Relaxed point defects in Na2HfSe3 (C2/m)

Each is one defect in a periodic cell, named by the atoms that it adds and removes. Nearby atoms may have rearranged, and its site needn't be the most stable one. Unless it was free, the lattice is the bulk crystal's, which may come from another functional.

Na in place of one Se atom (Hf8Na17Se23, charge +3), loosely relaxed in r2SCAN+rVV10:
48
Lattice="5.7633 -5.966 -6.7932 5.7633 5.966 -6.7932 7.9982 -5.966 6.8047" pbc="T T T"
Hf 10.39 -2.014 -10.166
Se 11.714 -3.773 -8.74
Se 8.193 -2.118 -8.679
Se 11.324 0.079 -8.687
Se 7.927 2.124 -8.558
Na 9.549 -4.128 -7.135
Na 12.623 -5.966 -6.77
Na 12.607 -1.85 -6.782
Na 9.199 -0.019 -6.775
Na 16.144 -4.104 -6.642
Na 7.339 -4.961 -5.024
Se 13.62 -3.801 -4.965
Se 10.027 -2.242 -5.018
Se 10.265 2.164 -5.01
Se 10.353 -5.984 -4.924
Se 17.605 -5.852 -4.908
Se 7.093 0.006 -4.887
Se 6.879 3.969 -4.906
Na 14.881 -5.976 -3.46
Hf 11.415 -4.001 -3.468
Hf 14.801 -1.954 -3.47
Na 11.509 0.03 -3.514
Hf 8.116 2.109 -3.494
Hf 11.51 -7.999 -3.432
Na 4.584 0.032 -3.399
Hf 8.224 -1.701 -3.206
Hf 4.215 -3.959 -3.136
Na 8.215 -6.233 -2.795
Se 5.895 -2.238 -2.135
Se 12.379 -5.944 -1.951
Se 12.607 -2.19 -1.977
Se 12.772 -9.739 -1.865
Se 9.201 -3.782 -1.941
Se 2.058 0.021 -1.856
Se 9.432 -8.313 -1.781
Se 9.131 0.109 -1.801
Na 13.44 -0.189 -0.393
Na 13.74 -7.666 -0.099
Na 10.385 -5.953 0.044
Na 6.871 -4.033 -0.03
Na 3.405 -1.864 -0.047
Na 10.303 -1.906 0.026
Na 13.657 -4.016 0.08
Se 8.226 -5.932 1.839
Se 7.922 -2.134 1.84
Se 11.386 -3.759 1.889
Se 11.359 -8.137 1.964
Hf 9.161 -3.912 3.398

Na in place of one Se atom (Hf8Na17Se23, charge +2, atomic moments summing to 0.4 μB), loosely relaxed in r2SCAN+rVV10:
48
Lattice="5.7633 -5.966 -6.7932 5.7633 5.966 -6.7932 7.9982 -5.966 6.8047" pbc="T T T"
Hf 10.38 -2.004 -10.145
Se 11.73 -3.774 -8.714
Se 11.336 0.043 -8.652
Se 8.206 -2.183 -8.56
Se 8.048 2.137 -8.573
Na 9.688 -4.221 -7.049
Na 12.662 -1.835 -6.783
Na 16.114 -4.052 -6.716
Na 9.21 -0.01 -6.749
Na 6.997 -4.042 -5.913
Se 10.058 -2.245 -4.984
Se 10.482 -6.013 -4.93
Se 17.511 -5.893 -4.862
Se 13.658 -3.808 -4.929
Se 7.063 -0.022 -4.887
Se 10.293 2.138 -4.923
Se 6.83 3.877 -4.925
Hf 11.408 -3.985 -3.467
Hf 8.098 2.059 -3.465
Hf 11.496 -7.992 -3.357
Na 14.922 -5.99 -3.379
Hf 14.864 -2.001 -3.413
Na 4.587 0.028 -3.352
Na 11.491 -0.002 -3.416
Na 8.081 -6.031 -3.264
Hf 4.394 -3.934 -3.178
Hf 8.116 -1.835 -3.213
Se 12.385 -5.918 -1.92
Se 9.224 -3.814 -1.887
Se 12.631 -2.211 -1.946
Se 5.849 -2.149 -1.888
Se 9.315 -8.149 -1.846
Se 2.057 0.006 -1.773
Se 9.067 0.068 -1.828
Se 12.771 -9.744 -1.748
Na 13.498 -0.392 -0.19
Na 13.58 -7.522 -0.032
Na 10.302 -5.932 0.013
Na 6.888 -4.074 0.018
Na 3.436 -1.892 0.024
Na 6.924 -0.048 0.049
Na 13.681 -4.055 0.066
Na 10.27 -1.89 0.055
Se 8.224 -5.944 1.932
Se 11.359 -3.776 1.929
Se 7.933 -2.165 1.929
Se 11.38 -8.11 1.957
Hf 9.172 -3.929 3.468

Na in place of one Hf atom (Hf7Na17Se24, charge -3), relaxed in r2SCAN+rVV10:
48
Lattice="5.7633 -5.966 -6.7932 5.7633 5.966 -6.7932 7.9982 -5.966 6.8047" pbc="T T T"
Hf 10.364 -1.882 -10.195
Se 11.597 -3.891 -8.695
Se 8.151 -2.159 -8.679
Se 11.392 -0.172 -8.566
Se 7.991 2.174 -8.556
Na 9.193 0.035 -6.855
Na 12.707 -5.946 -6.799
Na 9.247 -4.05 -6.794
Na 12.646 -1.939 -6.763
Na 5.774 -5.924 -6.728
Na 16.128 -4.098 -6.747
Se 17.335 -6.132 -5.007
Se 6.974 -3.786 -5.034
Se 10.542 -5.949 -4.906
Se 13.685 -3.837 -4.909
Se 10.287 -2.107 -4.9
Se 7.11 0.012 -4.926
Se 10.237 2.19 -4.924
Se 6.815 3.806 -4.91
Hf 11.482 -7.962 -3.398
Na 7.994 -5.94 -3.411
Na 14.967 -5.946 -3.372
Na 4.604 -3.978 -3.394
Hf 11.482 -3.874 -3.387
Hf 7.923 -2.076 -3.408
Hf 15.044 -2.079 -3.382
Na 4.603 -0.085 -3.395
Na 11.486 0.041 -3.4
Hf 8.015 1.986 -3.351
Se 12.725 -9.743 -1.865
Se 9.28 -8.113 -1.877
Se 12.422 -5.952 -1.88
Se 9.279 -3.833 -1.874
Se 12.68 -2.101 -1.885
Se 2.091 0.008 -1.867
Se 9.075 0.03 -1.909
Se 5.964 -2.019 -1.77
Na 3.499 -1.875 -0.07
Na 10.265 -5.95 0.015
Na 6.841 -4.103 -0.038
Na 13.716 -4.051 0.005
Na 10.32 -1.941 -0.014
Na 13.704 -7.84 0.075
Se 11.245 -7.987 1.785
Se 8.136 -5.933 1.909
Se 11.368 -3.896 1.915
Se 7.922 -2.15 1.886
Hf 9.184 -3.981 3.369

Hf in place of one Se atom (Hf9Na16Se23, charge +2), loosely relaxed in r2SCAN+rVV10:
48
Lattice="5.7633 -5.966 -6.7932 5.7633 5.966 -6.7932 7.9982 -5.966 6.8047" pbc="T T T"
Na 11.534 -0.025 -13.539
Hf 10.464 -2.163 -10.262
Hf 10.097 1.581 -9.932
Se 11.672 -3.891 -8.671
Se 8.362 -2.278 -8.708
Se 11.432 -0.162 -8.639
Se 7.958 2.003 -8.519
Na 16.135 -4.085 -6.824
Na 12.727 -1.923 -6.783
Na 9.175 -4.14 -6.717
Na 9.333 -0.027 -6.71
Se 10.309 -2.135 -4.973
Se 7.006 -0.156 -4.973
Se 6.886 3.754 -4.957
Se 17.397 -6.095 -4.927
Se 10.545 -6.009 -4.949
Se 13.709 -3.818 -4.924
Hf 5.829 -2.528 -4.89
Se 10.288 2.092 -4.873
Na 14.878 -6.018 -3.569
Na 7.933 -5.796 -3.618
Hf 11.512 -3.96 -3.48
Hf 11.488 -7.972 -3.398
Hf 8.374 -2.026 -3.274
Hf 14.821 -2.05 -3.254
Na 4.506 0.068 -3.275
Na 11.561 0.069 -3.28
Hf 8.121 2.046 -3.324
Se 5.864 -2.317 -2.218
Se 9.282 -8.077 -1.887
Se 12.313 -5.9 -1.927
Se 9.291 -3.934 -1.876
Se 12.637 -2.154 -1.836
Se 2.106 -0.075 -1.813
Se 9.042 0.047 -1.822
Se 12.896 -9.567 -1.622
Na 14.317 -7.082 -0.769
Na 10.296 -6.025 0.044
Na 6.902 -4.151 -0.028
Na 3.463 -1.963 0
Na 10.277 -1.96 0.014
Na 6.891 -0.039 -0.007
Na 13.61 -4.036 0.065
Se 11.35 -3.899 1.868
Se 7.909 -2.247 1.889
Se 11.287 -8.222 1.97
Se 8.206 -6.002 1.974
Hf 9.179 -4.006 3.452

Hf in place of one Se atom (Hf9Na16Se23, charge +4), loosely relaxed in r2SCAN+rVV10:
48
Lattice="5.7633 -5.966 -6.7932 5.7633 5.966 -6.7932 7.9982 -5.966 6.8047" pbc="T T T"
Hf 10.357 -2.135 -10.322
Hf 9.536 1.51 -10.19
Se 11.497 0.295 -9.108
Se 11.68 -3.731 -8.678
Se 8.265 -2.146 -8.688
Se 7.782 1.992 -8.473
Na 9.42 -4.117 -6.945
Na 12.866 -1.806 -6.899
Na 16.268 -3.882 -6.757
Na 9.221 -0.001 -6.831
Na 12.899 -5.82 -6.744
Se 10.571 -2.035 -5.218
Se 17.12 -6.24 -5.116
Se 10.606 -5.986 -5.067
Se 10.195 2.101 -4.951
Se 6.77 3.686 -5.027
Se 13.829 -3.785 -4.924
Se 6.992 -0.39 -4.761
Na 8.165 -6.187 -3.675
Hf 11.546 -4.031 -3.642
Hf 11.518 -8.015 -3.507
Na 11.71 0.15 -3.454
Na 14.704 -6.134 -3.424
Hf 6.3 -2.951 -3.382
Hf 8.851 -1.507 -3.448
Hf 8.102 2.106 -3.349
Hf 14.744 -1.974 -3.207
Na 4.559 0.044 -3.166
Se 8.932 -3.812 -2.359
Se 12.296 -5.925 -1.972
Se 9.316 -8.053 -1.934
Se 12.534 -2.189 -1.918
Se 12.767 -9.704 -1.841
Se 2.033 -0.04 -1.77
Se 9.313 0.251 -1.742
Se 5.749 -1.874 -1.33
Na 13.845 -7.668 -0.253
Na 10.117 -2.179 -0.089
Na 13.521 -0.164 -0.109
Na 10.386 -6.058 0.021
Na 13.527 -4.175 0.042
Na 3.281 -1.966 0.02
Na 6.812 -4.181 0.051
Se 7.926 -2.285 1.835
Se 8.356 -6.029 1.898
Se 11.366 -3.95 1.899
Se 11.849 -8.261 2.081
Hf 9.17 -3.968 3.463

Hf in place of one Se atom (Hf9Na16Se23, charge -2), loosely relaxed in r2SCAN+rVV10:
48
Lattice="5.7633 -5.966 -6.7932 5.7633 5.966 -6.7932 7.9982 -5.966 6.8047" pbc="T T T"
Hf 10.534 -1.944 -10.193
Se 8.313 -2.111 -8.812
Se 11.637 -3.847 -8.653
Se 11.418 -0.111 -8.496
Se 7.998 2.068 -8.531
Na 6.283 -1.25 -7.238
Na 12.695 -5.954 -6.768
Na 9.076 -4.057 -6.782
Na 16.004 -4.08 -6.82
Na 12.632 -1.926 -6.705
Na 9.303 0.04 -6.671
Hf 5.546 -3.669 -5.605
Se 17.757 -5.857 -4.954
Se 10.139 -2.19 -4.967
Se 10.534 -6.03 -4.933
Se 13.724 -3.854 -4.929
Se 7.065 0.036 -4.911
Se 6.946 3.739 -4.902
Se 10.339 2.111 -4.82
Hf 7.528 -2.402 -3.81
Na 15.016 -5.957 -3.518
Na 7.908 -5.892 -3.53
Hf 11.346 -3.91 -3.47
Hf 15.064 -2.123 -3.407
Na 4.661 -0.03 -3.379
Hf 11.493 -7.937 -3.335
Na 11.485 -0.029 -3.333
Hf 8.131 1.867 -3.234
Hf 4.643 -3.932 -3.011
Se 9.164 -3.887 -2.009
Se 12.673 -2.194 -1.955
Se 9.308 -8.054 -1.852
Se 12.416 -5.884 -1.914
Se 2.184 -0.029 -1.873
Se 9.067 -0.016 -1.814
Se 5.893 -2.073 -1.703
Se 12.926 -9.638 -1.633
Na 10.279 -1.991 -0.108
Na 13.862 -0.615 -0.144
Na 10.28 -5.915 -0.02
Na 6.946 -4.114 0.029
Na 3.515 -1.958 0.023
Na 13.673 -4.048 0.053
Se 11.455 -8.153 1.899
Se 11.41 -3.822 1.871
Se 7.942 -2.179 1.926
Se 8.202 -5.97 1.957
Hf 9.256 -3.992 3.384

Hf in place of one Se atom (Hf9Na16Se23, charge -4), loosely relaxed in r2SCAN+rVV10:
48
Lattice="5.7633 -5.966 -6.7932 5.7633 5.966 -6.7932 7.9982 -5.966 6.8047" pbc="T T T"
Hf 10.364 -1.949 -10.287
Se 11.635 -3.804 -8.694
Se 8.108 -2.174 -8.735
Se 8.108 2.139 -8.695
Se 11.261 0.01 -8.635
Na 9.396 -4.182 -7.273
Na 9.107 0.034 -6.852
Na 12.587 -5.923 -6.761
Na 12.547 -1.872 -6.761
Na 5.847 -5.907 -6.715
Na 16.146 -4.08 -6.656
Na 5.903 -2.075 -6.632
Se 6.94 0.144 -5.096
Se 13.574 -3.826 -4.964
Se 10.218 -5.955 -4.922
Se 17.481 -5.907 -4.877
Se 10.031 -2.105 -4.931
Se 10.22 2.112 -4.921
Se 6.784 3.788 -4.899
Hf 8.151 -4.024 -4.497
Hf 5.298 -3.826 -3.611
Na 4.55 0.037 -3.477
Hf 11.391 -7.891 -3.387
Na 14.926 -5.937 -3.425
Hf 11.305 -4.024 -3.398
Hf 14.914 -2.146 -3.359
Na 11.436 -0.008 -3.414
Hf 8.064 1.745 -3.362
Hf 7.773 -1.6 -3.268
Na 7.885 -6.453 -3.005
Se 2.053 -0.001 -1.994
Se 12.717 -9.756 -1.9
Se 12.45 -5.947 -1.886
Se 9.102 -3.82 -1.949
Se 12.642 -2.084 -1.928
Se 9.356 -8.227 -1.763
Se 5.67 -1.974 -1.712
Se 9.133 0.097 -1.649
Na 13.718 -3.984 -0.101
Na 10.384 -6.067 0.036
Na 6.795 -4.043 -0.029
Na 3.277 -1.93 0.011
Na 10.348 -1.867 -0.045
Se 8.157 -5.976 1.801
Se 11.304 -3.794 1.821
Se 7.854 -2.077 1.822
Se 11.452 -8.121 1.876
Hf 9.049 -3.953 3.318

Hf in place of one Se atom (Hf9Na16Se23, charge +3, atomic moments summing to 0.4 μB), loosely relaxed in r2SCAN+rVV10:
48
Lattice="5.7633 -5.966 -6.7932 5.7633 5.966 -6.7932 7.9982 -5.966 6.8047" pbc="T T T"
Hf 10.469 -2.162 -10.249
Hf 10.017 1.594 -9.92
Se 11.692 -3.901 -8.677
Se 8.38 -2.278 -8.691
Se 11.414 -0.138 -8.657
Se 7.918 1.979 -8.508
Na 12.692 -5.975 -6.764
Na 9.315 -4.178 -6.817
Na 16.143 -4.097 -6.813
Na 12.704 -1.903 -6.779
Na 9.343 -0.021 -6.707
Se 10.542 -6.022 -4.953
Se 10.275 -2.14 -4.995
Se 6.999 -0.219 -4.996
Se 6.887 3.739 -4.959
Se 17.419 -6.085 -4.938
Se 13.693 -3.808 -4.927
Hf 5.774 -2.534 -4.933
Se 10.291 2.097 -4.86
Na 14.865 -6.02 -3.594
Na 7.994 -5.905 -3.525
Hf 11.482 -3.967 -3.49
Hf 11.517 -7.967 -3.388
Hf 14.773 -2.041 -3.259
Hf 8.383 -1.926 -3.269
Na 4.515 0.061 -3.292
Na 11.571 0.09 -3.273
Hf 8.15 2.107 -3.306
Se 5.9 -2.389 -2.298
Se 9.298 -8.072 -1.853
Se 12.286 -5.887 -1.922
Se 9.266 -3.897 -1.909
Se 12.614 -2.154 -1.842
Se 2.123 -0.096 -1.812
Se 9.064 0.06 -1.815
Se 12.927 -9.534 -1.559
Na 14.345 -7.019 -0.812
Na 6.905 -4.168 -0.004
Na 3.428 -1.977 0.018
Na 10.269 -1.972 0.032
Na 13.742 -0.085 -0.008
Na 10.285 -5.984 0.063
Na 13.57 -4.035 0.072
Se 11.347 -3.892 1.882
Se 7.913 -2.262 1.904
Se 11.272 -8.234 1.968
Se 8.201 -5.995 1.989
Hf 9.2 -4.009 3.484

Hf in place of one Se atom (Hf9Na16Se23, charge +1, atomic moments summing to 0.6 μB), loosely relaxed in r2SCAN+rVV10:
48
Lattice="5.7633 -5.966 -6.7932 5.7633 5.966 -6.7932 7.9982 -5.966 6.8047" pbc="T T T"
Hf 10.466 -2.147 -10.252
Hf 10.057 1.623 -9.918
Se 11.652 -3.908 -8.676
Se 8.326 -2.261 -8.725
Se 11.402 -0.159 -8.631
Se 7.922 2.02 -8.491
Na 16.144 -4.027 -6.812
Na 12.727 -1.939 -6.803
Na 5.768 5.944 -6.77
Na 9.15 -4.13 -6.729
Na 9.298 -0.035 -6.727
Se 10.536 -5.99 -4.954
Se 10.297 -2.133 -4.977
Se 17.397 -6.069 -4.926
Se 13.716 -3.83 -4.928
Se 7.023 -0.126 -4.95
Se 10.271 2.086 -4.903
Se 6.876 3.795 -4.941
Hf 5.958 -2.65 -4.839
Na 7.951 -5.802 -3.559
Na 14.875 -6.03 -3.538
Hf 11.512 -3.927 -3.461
Hf 11.453 -7.976 -3.407
Hf 8.083 1.953 -3.374
Hf 14.913 -2.078 -3.302
Na 4.531 0.025 -3.31
Na 11.564 0.063 -3.296
Hf 8.383 -1.953 -3.227
Se 5.897 -2.338 -2.147
Se 9.262 -8.084 -1.925
Se 12.322 -5.904 -1.937
Se 9.316 -3.917 -1.865
Se 12.664 -2.139 -1.86
Se 2.113 -0.059 -1.834
Se 9.078 0.099 -1.774
Se 12.845 -9.612 -1.7
Na 14.236 -7.177 -0.707
Na 10.295 -6.033 0.035
Na 6.908 -4.155 -0.023
Na 3.447 -1.949 0.003
Na 10.304 -1.949 0.014
Na 6.889 -0.044 -0.005
Na 13.612 -4.011 0.073
Se 11.353 -3.897 1.868
Se 7.904 -2.234 1.874
Se 11.347 -8.207 1.988
Se 8.201 -6.003 1.951
Hf 9.16 -4.013 3.422

Hf in place of one Se atom (Hf9Na16Se23, charge -1, atomic moments summing to 0.6 μB), loosely relaxed in r2SCAN+rVV10:
48
Lattice="5.7633 -5.966 -6.7932 5.7633 5.966 -6.7932 7.9982 -5.966 6.8047" pbc="T T T"
Hf 10.532 -1.959 -10.201
Se 8.328 -2.117 -8.781
Se 11.646 -3.834 -8.665
Se 11.436 -0.082 -8.539
Se 7.992 2.069 -8.532
Na 6.262 -1.218 -7.3
Na 12.707 -5.949 -6.764
Na 9.178 -4.106 -6.814
Na 15.986 -4.112 -6.836
Na 12.638 -1.905 -6.714
Na 9.311 0.032 -6.679
Hf 5.527 -3.634 -5.569
Se 17.753 -5.844 -4.973
Se 10.121 -2.196 -4.973
Se 10.548 -6.035 -4.933
Se 13.719 -3.844 -4.935
Se 7.037 -0.002 -4.93
Se 6.935 3.734 -4.915
Se 10.335 2.109 -4.833
Hf 7.602 -2.328 -3.702
Na 15.014 -5.955 -3.518
Na 7.96 -5.916 -3.539
Hf 11.359 -3.917 -3.479
Hf 15.041 -2.118 -3.397
Na 4.656 -0.024 -3.353
Hf 11.5 -7.956 -3.337
Na 11.48 -0.031 -3.35
Hf 8.131 1.877 -3.268
Hf 4.613 -3.913 -2.988
Se 9.17 -3.877 -1.998
Se 12.667 -2.193 -1.964
Se 9.302 -8.087 -1.858
Se 12.379 -5.882 -1.92
Se 9.021 -0.074 -1.88
Se 2.182 -0.031 -1.866
Se 5.897 -2.083 -1.666
Se 12.922 -9.638 -1.605
Na 10.28 -1.983 -0.099
Na 13.853 -0.605 -0.148
Na 10.261 -5.928 -0.017
Na 13.653 -4.046 0.05
Na 3.509 -1.952 0.029
Na 6.954 -4.121 0.053
Se 11.453 -8.14 1.911
Se 11.404 -3.816 1.881
Se 7.947 -2.182 1.944
Se 8.208 -5.967 1.973
Hf 9.255 -3.987 3.405

Hf in place of one Se atom (Hf9Na16Se23, charge -3, atomic moments summing to 0.9 μB), relaxed in r2SCAN+rVV10:
48
Lattice="5.7633 -5.966 -6.7932 5.7633 5.966 -6.7932 7.9982 -5.966 6.8047" pbc="T T T"
Hf 10.364 -1.931 -10.29
Se 11.643 -3.781 -8.715
Se 8.115 -2.163 -8.748
Se 8.14 2.139 -8.704
Se 11.266 0.03 -8.625
Na 9.399 -4.178 -7.279
Na 12.569 -5.906 -6.752
Na 12.556 -1.871 -6.758
Na 9.104 0.027 -6.848
Na 5.839 -5.932 -6.741
Na 16.137 -4.092 -6.651
Na 5.896 -2.061 -6.651
Se 13.579 -3.82 -4.959
Se 10.056 -2.144 -4.958
Se 6.952 0.111 -5.046
Se 10.227 -5.95 -4.924
Se 17.485 -5.901 -4.893
Se 10.225 2.118 -4.927
Se 6.8 3.805 -4.912
Hf 8.104 -4.013 -4.499
Hf 5.212 -3.819 -3.582
Na 4.542 0.047 -3.478
Hf 11.405 -7.902 -3.374
Na 14.928 -5.932 -3.429
Hf 11.305 -4.012 -3.406
Hf 14.912 -2.148 -3.358
Na 11.436 -0.015 -3.418
Hf 8.075 1.79 -3.389
Hf 7.767 -1.672 -3.225
Na 7.9 -6.474 -2.981
Se 2.052 0.004 -1.997
Se 12.716 -9.762 -1.902
Se 12.447 -5.939 -1.895
Se 9.102 -3.838 -1.944
Se 12.643 -2.103 -1.925
Se 9.377 -8.236 -1.752
Se 5.657 -1.961 -1.708
Se 9.082 0.1 -1.676
Na 13.744 -4.01 -0.092
Na 10.336 -1.861 -0.052
Na 10.393 -6.056 0.046
Na 6.804 -4.041 -0.016
Na 3.279 -1.921 0.005
Se 8.172 -5.982 1.807
Se 11.314 -3.781 1.818
Se 7.85 -2.074 1.83
Se 11.445 -8.123 1.883
Hf 9.059 -3.954 3.312

Hf in place of one Na atom (Hf9Na15Se24, charge +3), loosely relaxed in r2SCAN+rVV10:
48
Lattice="5.7633 -5.966 -6.7932 5.7633 5.966 -6.7932 7.9982 -5.966 6.8047" pbc="T T T"
Hf 10.366 -1.945 -10.197
Se 11.505 -3.98 -8.712
Se 8.18 -2.165 -8.705
Se 11.332 -0.005 -8.655
Se 8.18 2.165 -8.702
Na 16.11 -4.091 -6.802
Na 12.621 -1.881 -6.775
Na 9.123 -0.008 -6.815
Na 12.72 -5.965 -6.741
Na 9.161 -4.075 -6.728
Se 10.57 -5.968 -4.911
Se 17.401 -5.966 -4.925
Se 6.788 -3.81 -4.89
Se 13.706 -3.805 -4.937
Se 10.224 -2.129 -4.926
Se 6.893 -0.002 -4.862
Se 10.222 2.12 -4.93
Se 6.789 3.8 -4.892
Hf 11.481 -7.967 -3.397
Na 8.061 -5.968 -3.414
Na 14.905 -5.966 -3.37
Hf 4.605 -4.015 -3.394
Hf 11.487 -3.973 -3.391
Hf 8.125 -2.052 -3.396
Hf 14.839 -2.051 -3.397
Hf 4.604 0.003 -3.4
Na 11.487 -0.005 -3.396
Hf 8.127 2.047 -3.391
Se 12.743 -9.81 -1.862
Se 9.263 -8.134 -1.851
Se 12.397 -5.973 -1.875
Se 9.264 -3.804 -1.854
Se 12.744 -2.129 -1.857
Se 5.741 -1.992 -1.916
Se 2.314 -0.002 -1.94
Se 8.987 -0.006 -1.917
Na 13.803 -7.865 -0.057
Na 13.805 -4.079 -0.06
Na 10.247 -5.968 -0.048
Na 6.856 -4.087 0.017
Na 10.344 -1.883 -0.006
Na 0.082 -0.005 0.007
Na 3.401 -1.892 0.067
Se 11.462 -7.96 1.927
Se 8.221 -5.967 1.922
Se 11.463 -3.982 1.922
Se 7.941 -2.166 1.863
Hf 9.076 -3.921 3.401

Hf in place of one Na atom (Hf9Na15Se24, charge +2, atomic moments summing to 0.6 μB), relaxed in r2SCAN+rVV10:
48
Lattice="5.7633 -5.966 -6.7932 5.7633 5.966 -6.7932 7.9982 -5.966 6.8047" pbc="T T T"
Hf 10.367 -1.949 -10.196
Se 11.509 -3.981 -8.712
Se 8.168 -2.161 -8.692
Se 8.168 2.16 -8.688
Se 11.345 -0.005 -8.646
Na 5.825 -5.967 -6.779
Na 12.691 -5.965 -6.765
Na 16.132 -4.081 -6.775
Na 12.595 -1.888 -6.803
Na 9.142 -0.003 -6.815
Na 9.169 -4.072 -6.735
Se 10.56 -5.967 -4.909
Se 17.386 -5.966 -4.934
Se 6.801 -3.811 -4.899
Se 13.695 -3.804 -4.942
Se 10.218 -2.133 -4.914
Se 6.888 -0.005 -4.858
Se 10.216 2.127 -4.915
Se 6.801 3.801 -4.904
Hf 11.483 -7.971 -3.397
Na 8.054 -5.972 -3.406
Na 14.914 -5.966 -3.381
Hf 4.603 -4.022 -3.396
Hf 11.484 -3.966 -3.39
Hf 8.092 -2.049 -3.377
Hf 14.877 -2.048 -3.414
Hf 4.603 -0.002 -3.399
Na 11.486 -0.004 -3.397
Hf 8.091 2.043 -3.374
Se 12.748 -9.806 -1.875
Se 12.407 -5.971 -1.879
Se 12.752 -2.133 -1.872
Se 5.748 -1.987 -1.917
Se 2.317 -0.001 -1.941
Se 9.002 -0.005 -1.901
Se 9.272 -8.133 -1.846
Se 9.271 -3.807 -1.849
Na 13.795 -4.077 -0.05
Na 13.796 -7.869 -0.05
Na 10.278 -5.97 -0.021
Na 6.83 -4.078 -0.008
Na 10.373 -1.893 0.015
Na 3.411 -1.895 0.058
Se 11.459 -7.956 1.924
Se 8.205 -5.967 1.905
Se 11.457 -3.984 1.923
Se 7.933 -2.165 1.854
Hf 9.112 -3.922 3.383
